Relaxed point defects in Zn2SnGeN4 (Pmn21)

Each is one defect in a periodic cell, named by the atoms that it adds and removes. Nearby atoms may have rearranged, and its site needn't be the most stable one. Unless it was free, the lattice is the bulk crystal's, which may come from another functional.

One interstitial Ag atom (AgGe8N32Sn8Zn16), relaxed in r2SCAN with the lattice free:
65
Lattice="6.5142 5.7339 5.3817 -6.5652 5.7527 5.4238 6.5308 -5.7585 5.3881" pbc="T T T"
N 1.725 0.978 2.052
Zn 1.639 -0.959 2.684
Sn 0.001 1.961 2.711
N 3.255 1.858 4.524
N 1.537 -0.997 4.744
N 4.997 -1.022 4.738
N 4.979 4.735 4.721
N -0.01 2.031 4.808
N -5.029 4.746 4.754
N -1.521 4.695 4.825
Zn 4.892 0.924 5.332
N 1.538 4.7 5.311
Sn 3.257 -1.982 5.365
Zn 1.63 0.933 5.371
Sn 3.302 3.717 5.433
Sn -3.303 3.781 5.428
Ge -0.041 3.736 5.585
Zn 8.393 -0.974 7.147
N 6.511 -1.934 7.191
N 6.51 3.912 7.208
N 8.269 1.054 7.306
N 1.697 0.942 7.43
N 4.736 0.956 7.379
N -0.089 3.762 7.437
N 4.764 6.737 7.448
N 3.236 -2.102 7.455
N 3.278 3.614 7.542
N -3.313 3.667 7.514
N -1.772 6.696 7.462
N 1.703 6.74 7.539
Zn 4.797 -0.989 8.011
Sn 6.458 2.028 8.012
Zn 1.61 4.749 8.024
Zn 1.625 -0.985 8.085
Sn -0.044 1.839 8.141
Ge 3.225 1.81 8.059
Zn -1.698 4.77 8.119
Zn 4.891 4.808 8.052
Ge -3.298 7.611 8.073
Ge 3.248 7.63 8.107
Sn -0.059 7.718 8.072
Ag 7.075 -0.328 8.981
N 3.245 1.737 9.929
N 9.769 1.837 9.943
N 3.253 7.622 9.968
N 5.025 4.764 10.106
N -0.039 1.995 10.206
N 6.494 2.092 10.166
N 1.53 4.697 10.221
N -0.068 7.823 10.155
Sn 3.354 3.661 10.595
Ge -0.064 3.783 10.735
Zn 1.579 6.745 10.653
Zn 1.596 0.91 10.811
Zn 4.9 0.899 10.794
Zn 11.393 0.904 10.775
Ge 6.529 3.863 10.784
Zn 4.854 6.671 10.787
Ge -0.047 9.607 10.761
Zn 8.179 1.012 10.904
N 3.344 3.575 12.711
N 6.505 3.867 12.657
N 4.717 6.681 12.848
Zn 4.844 4.748 13.465
Ge 3.217 7.618 13.484

Ni in place of one Ge atom (Ge7N32NiSn8Zn16, charge -2, atomic moments summing to 1.9 μB), loosely relaxed in r2SCAN:
64
Lattice="6.4874 5.702 -5.3348 6.4874 -5.702 -5.3348 -6.4874 5.702 -5.3348" pbc="T T T"
N 6.488 3.843 -14.131
N 4.763 6.666 -13.965
Zn 4.855 4.754 -13.328
N 3.255 1.858 -11.463
N 9.722 1.859 -11.464
N 3.251 7.57 -11.469
N 1.565 4.767 -11.355
N 6.489 2.048 -11.279
N 4.971 4.715 -11.295
Zn 1.594 0.966 -10.682
Zn 4.871 0.955 -10.676
Zn 8.106 0.955 -10.675
Zn 11.382 0.966 -10.681
Sn 3.195 3.785 -10.696
Ge 6.488 3.828 -10.664
Zn 1.62 6.613 -10.685
Zn 4.872 6.64 -10.673
Ni -0.003 3.86 -10.595
N 6.489 -1.866 -8.804
N 6.489 3.841 -8.79
N 3.235 -2.057 -8.615
N 9.742 -2.056 -8.613
N 1.727 0.963 -8.63
N 4.773 0.986 -8.647
N 8.205 0.985 -8.647
N 3.254 3.652 -8.613
N 0.005 3.859 -8.649
N -1.721 6.676 -8.634
N 1.723 6.675 -8.634
N 4.761 6.678 -8.644
Zn 4.867 -0.952 -7.996
Zn 8.109 -0.952 -7.991
Zn 1.635 -0.948 -7.995
Ge 3.245 1.873 -8.005
Sn 6.49 1.936 -7.995
Ge 9.732 1.874 -8.005
Sn 0.002 1.963 -8.006
Zn -1.62 4.745 -7.997
Zn 1.627 4.746 -7.994
Zn 4.855 4.763 -8.016
Ge -3.245 7.57 -7.998
Sn 0.002 7.635 -8.015
Ge 3.246 7.57 -7.999
N 3.239 1.869 -6.134
N 1.517 -0.986 -5.961
N 4.92 -0.933 -6.026
N -4.96 4.723 -5.972
N 4.962 4.723 -5.972
N 6.488 -3.696 -5.926
N 0.001 2.025 -5.914
N 6.489 2.053 -5.928
N -1.528 4.734 -5.942
N 1.532 4.734 -5.94
Sn 3.292 -1.917 -5.363
Zn 4.87 0.911 -5.351
Zn 1.618 0.938 -5.338
Sn -3.245 3.759 -5.34
Ge 0.002 3.816 -5.334
Sn 3.247 3.759 -5.338
Ge 6.488 3.836 -5.336
N 3.238 -2.049 -3.28
N 1.729 0.975 -3.31
Zn 1.636 -0.94 -2.681
Sn 0.002 1.952 -2.613

Ni in place of one Ge atom (Ge7N32NiSn8Zn16, atomic moments summing to 1.8 μB), loosely relaxed in r2SCAN:
64
Lattice="6.4874 5.702 -5.3348 6.4874 -5.702 -5.3348 -6.4874 5.702 -5.3348" pbc="T T T"
N 6.487 3.848 -14.124
N 4.762 6.666 -13.964
Zn 4.856 4.752 -13.329
Ge 3.247 7.571 -13.331
N 3.232 1.862 -11.456
N 9.737 1.854 -11.458
N 3.247 7.566 -11.458
N 6.487 2.045 -11.271
N 4.964 4.723 -11.29
N 1.525 4.771 -11.314
Zn 8.105 0.946 -10.671
Zn 11.362 0.938 -10.667
Zn 1.606 0.95 -10.664
Zn 4.869 0.951 -10.674
Sn 3.217 3.772 -10.671
Ge 6.489 3.823 -10.654
Zn 4.881 6.65 -10.673
Zn 1.617 6.651 -10.67
Ge 0.001 9.538 -10.662
N 6.491 -1.863 -8.805
N 6.49 3.842 -8.784
N 0.016 3.852 -8.795
N 3.246 -2.048 -8.603
N 9.728 -2.048 -8.597
N 1.724 0.965 -8.63
N 4.769 0.976 -8.637
N 8.208 0.977 -8.634
N 3.241 3.65 -8.599
N -1.722 6.679 -8.633
N 1.721 6.68 -8.629
N 4.767 6.677 -8.636
Zn 1.632 -0.95 -7.997
Zn 4.874 -0.95 -8.016
Zn 8.103 -0.948 -7.996
Ge 3.243 1.865 -7.995
Sn 6.489 1.939 -7.996
Sn -0.001 1.953 -8.029
Zn -1.611 4.756 -8.018
Zn 1.623 4.758 -8.008
Zn 4.855 4.759 -8.009
Ge -3.248 7.572 -7.996
Sn 0 7.645 -8.007
Ge 3.247 7.572 -7.999
N 3.248 1.846 -6.12
N 1.529 -0.981 -5.956
N 4.974 -0.954 -6.002
N -4.963 4.732 -5.967
N -1.519 4.733 -5.97
N 1.528 4.727 -5.963
N 4.96 4.721 -5.966
N 6.471 -3.666 -5.913
N 0.002 2.042 -5.947
N 6.49 2.053 -5.927
Sn 3.273 -1.941 -5.345
Ni 6.489 -1.852 -5.345
Zn 1.606 0.944 -5.336
Zn 4.886 0.934 -5.34
Sn -3.239 3.766 -5.339
Ge 0.003 3.823 -5.34
Sn 3.243 3.753 -5.333
N 3.257 -2.049 -3.272
N 1.717 0.976 -3.296
Zn 1.637 -0.944 -2.676
Sn -0.004 1.946 -2.643

Ni in place of one Ge atom (Ge7N32NiSn8Zn16, charge +2), relaxed in r2SCAN:
64
Lattice="6.4874 5.702 -5.3348 6.4874 -5.702 -5.3348 -6.4874 5.702 -5.3348" pbc="T T T"
N 6.489 3.845 -14.119
N 4.766 6.675 -13.972
Zn 4.869 4.754 -13.333
Ge 3.247 7.563 -13.322
N 3.236 1.85 -11.455
N 9.742 1.85 -11.455
N 3.234 7.544 -11.445
N 6.489 2.042 -11.263
N 1.51 4.718 -11.294
N 4.968 4.735 -11.293
Zn 1.632 0.943 -10.659
Zn 4.879 0.938 -10.666
Zn 8.099 0.937 -10.665
Zn 11.348 0.944 -10.661
Sn 3.264 3.746 -10.662
Ge 6.488 3.823 -10.653
Zn 1.608 6.651 -10.661
Zn 4.884 6.654 -10.672
Ge 0.001 9.534 -10.652
N -0.001 3.873 -8.897
N 6.489 -1.849 -8.808
N 6.489 3.841 -8.784
N 3.243 -2.045 -8.592
N 9.735 -2.044 -8.593
N 1.723 0.973 -8.636
N 4.77 0.966 -8.622
N 8.209 0.966 -8.622
N 3.241 3.647 -8.596
N -1.72 6.675 -8.635
N 1.722 6.676 -8.635
N 4.776 6.68 -8.623
Zn 4.863 -0.951 -8.033
Zn 8.114 -0.952 -8.03
Zn 1.622 -0.948 -7.997
Sn 0 1.935 -8.039
Ge 3.244 1.86 -7.988
Sn 6.489 1.942 -7.997
Zn -1.647 4.767 -8.017
Zn 1.646 4.765 -8.019
Zn 4.863 4.76 -8.005
Ge -3.244 7.573 -7.999
Sn 0.001 7.645 -8
Ge 3.246 7.571 -7.999
N 3.255 1.843 -6.111
N 1.522 -0.968 -5.957
N 4.981 -0.984 -5.956
N 0.001 2.053 -5.967
N -4.97 4.738 -5.963
N -1.524 4.723 -5.986
N 1.525 4.724 -5.987
N 4.972 4.739 -5.963
N 6.49 -3.589 -5.88
N 6.488 2.038 -5.925
Ni 6.488 -1.826 -5.379
Sn 3.226 -1.957 -5.327
Zn 4.88 0.95 -5.326
Zn 1.605 0.952 -5.338
Sn -3.246 3.76 -5.333
Ge 0.001 3.828 -5.348
Sn 3.248 3.761 -5.334
N 3.249 -2.055 -3.261
N 1.715 0.978 -3.288
Zn 1.627 -0.942 -2.669
Sn 0.002 1.957 -2.672

Ni in place of one Ge atom (Ge7N32NiSn8Zn16, charge -4, atomic moments summing to 1.8 μB), loosely relaxed in r2SCAN:
64
Lattice="6.4874 5.702 -5.3348 6.4874 -5.702 -5.3348 -6.4874 5.702 -5.3348" pbc="T T T"
N 6.489 3.846 -14.119
N 4.756 6.655 -13.963
Zn 4.854 4.752 -13.321
Ge 3.249 7.571 -13.335
N 3.253 1.858 -11.459
N 9.728 1.859 -11.458
N 3.265 7.591 -11.466
N 6.489 2.062 -11.271
N 4.968 4.718 -11.29
N 1.582 4.815 -11.341
Zn 1.612 0.932 -10.672
Zn 11.375 0.939 -10.672
Zn 4.876 0.959 -10.67
Zn 8.103 0.96 -10.671
Sn 3.191 3.789 -10.682
Ge 6.488 3.839 -10.658
Zn 1.629 6.641 -10.669
Zn 4.881 6.649 -10.683
Ge 0.001 9.54 -10.657
N 6.487 -1.879 -8.788
N 6.488 3.845 -8.785
N -0.001 3.884 -8.731
N 4.748 6.659 -8.656
N 3.245 -2.058 -8.598
N 9.732 -2.056 -8.598
N 1.737 0.952 -8.628
N 4.76 0.979 -8.647
N 8.219 0.977 -8.647
N 3.247 3.65 -8.606
N -1.734 6.675 -8.63
N 1.736 6.674 -8.631
Zn 1.636 -0.951 -7.987
Zn 4.869 -0.945 -7.977
Zn 8.105 -0.946 -7.976
Ge 3.242 1.869 -7.999
Sn 6.489 1.921 -7.995
Sn 0.002 1.977 -8.045
Zn -1.604 4.746 -8.013
Zn 1.604 4.745 -8.014
Zn 4.851 4.752 -8.005
Ge -3.247 7.565 -7.994
Sn 0.002 7.62 -8.013
Ge 3.25 7.563 -7.993
N 3.223 1.895 -6.131
N 1.519 -0.983 -5.957
N 4.895 -0.877 -6.008
N -4.956 4.697 -5.973
N -1.51 4.748 -5.954
N 4.961 4.704 -5.973
N 1.51 4.75 -5.954
N 6.499 -3.791 -5.941
N 0 2.047 -5.94
N 6.488 2.06 -5.922
Ni 6.483 -1.876 -5.368
Zn 1.61 0.949 -5.35
Sn 3.294 -1.911 -5.347
Zn 4.857 0.945 -5.333
Sn -3.224 3.78 -5.328
Ge 0.001 3.825 -5.323
Sn 3.228 3.786 -5.328
N 3.243 -2.053 -3.271
N 1.744 0.956 -3.324
Zn 1.64 -0.95 -2.671
Sn 0.003 1.897 -2.629

Ni in place of one Ge atom (Ge7N32NiSn8Zn16, charge -3, atomic moments summing to 1.1 μB), loosely relaxed in r2SCAN:
64
Lattice="6.4874 5.702 -5.3348 6.4874 -5.702 -5.3348 -6.4874 5.702 -5.3348" pbc="T T T"
N 6.49 3.836 -14.128
N 4.77 6.659 -13.968
Zn 4.861 4.751 -13.325
Ge 3.255 7.564 -13.339
N 3.265 1.846 -11.465
N 9.73 1.849 -11.464
N 3.261 7.567 -11.47
N 6.494 2.043 -11.275
N 4.978 4.713 -11.296
N 1.61 4.761 -11.331
Zn 4.879 0.942 -10.677
Zn 8.108 0.946 -10.674
Zn 1.604 0.956 -10.682
Zn 11.398 0.965 -10.682
Sn 3.217 3.766 -10.683
Ge 6.483 3.823 -10.661
Zn 1.631 6.609 -10.681
Zn 4.887 6.64 -10.682
Ge 0.004 9.53 -10.666
N 6.489 -1.871 -8.794
N 6.494 3.837 -8.787
N 0.018 3.869 -8.742
N 3.232 -2.069 -8.617
N 9.744 -2.061 -8.607
N 1.738 0.954 -8.632
N 4.773 0.976 -8.649
N 8.217 0.972 -8.645
N 3.265 3.644 -8.607
N -1.723 6.667 -8.634
N 1.736 6.669 -8.636
N 4.768 6.668 -8.65
Zn 1.635 -0.952 -7.994
Zn 4.85 -0.956 -7.997
Zn 8.116 -0.957 -7.974
Ge 3.249 1.866 -8.003
Sn 6.494 1.924 -7.997
Sn 0.012 1.981 -8.049
Zn -1.595 4.73 -8.022
Zn 1.62 4.735 -8.021
Zn 4.861 4.755 -8.011
Ge -3.24 7.561 -7.999
Sn 0.007 7.619 -8.014
Ge 3.254 7.559 -8
N 3.227 1.888 -6.135
N 1.495 -0.986 -5.964
N 4.812 -0.892 -6.03
N -4.96 4.711 -5.974
N -1.517 4.727 -5.959
N 1.52 4.737 -5.958
N 4.971 4.72 -5.972
N 6.508 -3.709 -5.919
N 0.002 2.038 -5.945
N 6.488 2.043 -5.926
Ni 6.433 -1.786 -5.375
Zn 1.613 0.941 -5.353
Sn 3.248 -1.931 -5.349
Zn 4.848 0.931 -5.339
Sn -3.237 3.761 -5.343
Ge 0.004 3.816 -5.329
Sn 3.242 3.78 -5.335
N 3.239 -2.058 -3.272
N 1.737 0.965 -3.321
Zn 1.639 -0.944 -2.677
Sn 0.01 1.931 -2.612

Ni in place of one Ge atom (Ge7N32NiSn8Zn16, charge -1, atomic moments summing to 2.7 μB), relaxed in r2SCAN:
64
Lattice="6.4874 5.702 -5.3348 6.4874 -5.702 -5.3348 -6.4874 5.702 -5.3348" pbc="T T T"
N 6.489 3.845 -14.126
N 4.763 6.668 -13.965
Zn 4.858 4.756 -13.328
Ge 3.245 7.572 -13.331
N 3.25 1.857 -11.459
N 9.727 1.857 -11.46
N 3.248 7.565 -11.459
N 6.489 2.047 -11.271
N 4.972 4.723 -11.292
N 1.57 4.759 -11.323
Zn 4.873 0.949 -10.671
Zn 8.104 0.948 -10.672
Zn 1.606 0.956 -10.674
Zn 11.371 0.956 -10.675
Sn 3.227 3.769 -10.676
Ge 6.488 3.827 -10.659
Zn 1.617 6.629 -10.672
Zn 4.882 6.649 -10.676
Ge 0.001 9.535 -10.664
N 6.489 -1.863 -8.801
N 6.489 3.84 -8.786
N 0.001 3.864 -8.768
N 3.241 -2.051 -8.606
N 9.737 -2.051 -8.607
N 1.727 0.966 -8.629
N 4.772 0.976 -8.635
N 8.206 0.976 -8.636
N 3.251 3.65 -8.601
N -1.72 6.679 -8.628
N 1.723 6.679 -8.629
N 4.768 6.679 -8.638
Zn 4.865 -0.952 -7.988
Zn 8.112 -0.952 -7.987
Zn 1.632 -0.946 -7.994
Ge 3.245 1.87 -7.997
Sn 6.489 1.938 -7.994
Sn 0.001 1.97 -8.036
Zn -1.615 4.747 -8.019
Zn 1.617 4.746 -8.019
Zn 4.856 4.76 -8.01
Ge -3.244 7.572 -7.996
Sn 0.001 7.641 -8.006
Ge 3.247 7.572 -7.996
N 3.242 1.862 -6.124
N 1.518 -0.98 -5.957
N 4.92 -0.943 -5.989
N -4.961 4.724 -5.966
N -1.524 4.731 -5.961
N 1.526 4.731 -5.962
N 4.963 4.725 -5.966
N 6.489 -3.693 -5.924
N 0.001 2.044 -5.949
N 6.489 2.049 -5.926
Sn 3.263 -1.933 -5.34
Ni 6.489 -1.848 -5.347
Zn 1.607 0.947 -5.341
Zn 4.873 0.927 -5.337
Sn -3.24 3.761 -5.338
Ge 0.001 3.822 -5.336
Sn 3.243 3.761 -5.338
N 3.239 -2.052 -3.266
N 1.722 0.977 -3.303
Zn 1.634 -0.942 -2.675
Sn 0.001 1.948 -2.635

Ni in place of one Ge atom (Ge7N32NiSn8Zn16, charge +1, atomic moments summing to 0.9 μB), relaxed in r2SCAN:
64
Lattice="6.4874 5.702 -5.3348 6.4874 -5.702 -5.3348 -6.4874 5.702 -5.3348" pbc="T T T"
N 6.49 3.844 -14.12
N 4.77 6.675 -13.963
Zn 4.865 4.753 -13.329
Ge 3.246 7.567 -13.326
N 3.239 1.854 -11.454
N 9.74 1.854 -11.454
N 3.231 7.547 -11.449
N 6.49 2.044 -11.266
N 1.504 4.72 -11.327
N 4.963 4.731 -11.289
Zn 4.877 0.942 -10.668
Zn 8.103 0.941 -10.668
Zn 1.623 0.956 -10.655
Zn 11.356 0.956 -10.656
Sn 3.239 3.755 -10.667
Ge 6.489 3.824 -10.654
Ni 0.001 3.869 -10.662
Zn 1.603 6.639 -10.666
Zn 4.88 6.652 -10.663
Ge 0.002 9.539 -10.655
N 6.49 -1.847 -8.806
N 6.491 3.843 -8.784
N 0.006 3.851 -8.805
N 3.242 -2.049 -8.599
N 9.738 -2.049 -8.597
N 1.724 0.972 -8.627
N 4.77 0.972 -8.63
N 8.21 0.971 -8.629
N 3.243 3.651 -8.598
N -1.718 6.671 -8.635
N 1.722 6.672 -8.634
N 4.776 6.683 -8.619
Zn 4.864 -0.95 -8.022
Zn 8.115 -0.951 -8.02
Zn 1.629 -0.949 -7.994
Sn 0.003 1.942 -8.008
Ge 3.247 1.864 -7.991
Sn 6.49 1.94 -7.999
Zn -1.629 4.756 -8.006
Zn 1.636 4.756 -8.003
Zn 4.863 4.762 -8.006
Ge -3.241 7.571 -7.996
Sn 0.003 7.643 -8.001
Ge 3.246 7.571 -7.997
N 3.26 1.845 -6.113
N 1.528 -0.971 -5.953
N 4.987 -0.982 -5.995
N -4.969 4.744 -5.962
N -1.525 4.724 -5.97
N 1.53 4.724 -5.968
N 4.973 4.744 -5.962
N 6.49 -3.589 -5.895
N 0.002 2.044 -5.935
N 6.489 2.046 -5.927
Sn 3.253 -1.947 -5.335
Zn 4.888 0.936 -5.332
Zn 1.61 0.95 -5.327
Sn -3.247 3.761 -5.335
Ge 0.002 3.828 -5.34
Sn 3.252 3.761 -5.334
N 3.252 -2.051 -3.264
N 1.715 0.981 -3.284
Zn 1.631 -0.94 -2.671
Sn 0.001 1.968 -2.661

One N vacancy (Ge8N31Sn8Zn16, net moment 0.8 μB), relaxed in r2SCAN:
63
Lattice="6.4874 5.702 -5.3348 6.4874 -5.702 -5.3348 -6.4874 -5.702 -5.3348" pbc="T T T"
N 4.806 -4.68 -13.955
Sn 6.487 -3.5 -13.378
Zn 4.898 -6.6 -13.34
Ge 3.266 -3.84 -13.334
N 3.239 -3.846 -11.472
N 1.521 -6.681 -11.31
N 4.975 -6.683 -11.297
N 1.518 -0.979 -11.3
N 4.969 -0.981 -11.276
N 8.006 -0.981 -11.276
N 11.457 -0.979 -11.3
N 6.487 -3.65 -11.242
Ge 0 -7.594 -10.662
Sn 3.246 -7.647 -10.695
Zn 1.614 -4.764 -10.682
Zn 4.88 -4.753 -10.698
Sn 3.229 -1.957 -10.655
Sn 9.746 -1.957 -10.655
Ge 6.487 -1.889 -10.65
N 0 -1.866 -8.809
N 6.487 -1.849 -8.795
N 3.223 -7.759 -8.615
N -1.712 -4.753 -8.627
N 1.712 -4.753 -8.627
N 4.747 -4.729 -8.644
N 3.218 -2.058 -8.587
N 9.757 -2.058 -8.587
N 1.681 1.022 -8.62
N 4.75 0.983 -8.627
N 8.224 0.983 -8.627
Zn 4.867 -6.646 -8.008
Ge -3.243 -3.836 -7.995
Sn 0 -3.753 -7.998
Ge 3.243 -3.836 -7.995
Sn 6.487 -3.769 -8.036
Zn 1.59 -0.898 -8.006
Zn 4.852 -0.948 -8.017
Zn 8.123 -0.948 -8.017
Ge 3.221 1.862 -7.999
Sn 6.487 1.936 -7.998
Zn -1.757 -6.614 -7.924
Zn 1.757 -6.614 -7.924
N -3.243 -3.854 -6.136
N 3.243 -3.854 -6.136
N 3.249 1.856 -6.137
N 6.487 -3.661 -5.976
N 1.513 -0.981 -5.962
N 4.966 -0.979 -5.975
N 0 -3.648 -5.929
N 6.487 2.053 -5.929
Sn 3.241 -1.945 -5.36
Zn 1.607 0.949 -5.363
Zn -4.886 -4.753 -5.326
Zn 4.886 -4.753 -5.326
Zn -1.617 -4.748 -5.326
Zn 1.617 -4.748 -5.326
Ge 0 -1.87 -5.329
Zn 4.873 0.938 -5.347
Ge 6.487 3.83 -5.335
N 0 -1.865 -3.465
N 3.264 -2.057 -3.28
N 1.74 0.973 -3.309
Zn 1.621 -0.944 -2.673
